Relaxed crystal structures

FeAs2 (Pnnm), relaxed in r2SCANh:
{"group": "Pnnm", "cell": {"a": 5.221, "b": 5.965, "c": 2.855}, "sites": [["Fe", "2a", 0, 0, 0], ["As", "4g", 0.1783, 0.3642, 0]]}
